Relaxed crystal structures

TiNi3 (R-3m), relaxed in PBE:
{"group": "R-3m", "cell": {"a": 5.105, "c": 25.017}, "sites": [["Ti", "6c", 0, 0, 0.1275], ["Ti", "6c", 0, 0, 0.2906], ["Ni", "18h", 0.4946, 0.5054, 0.1243], ["Ni", "18h", 0.5013, 0.4987, 0.2919]]}
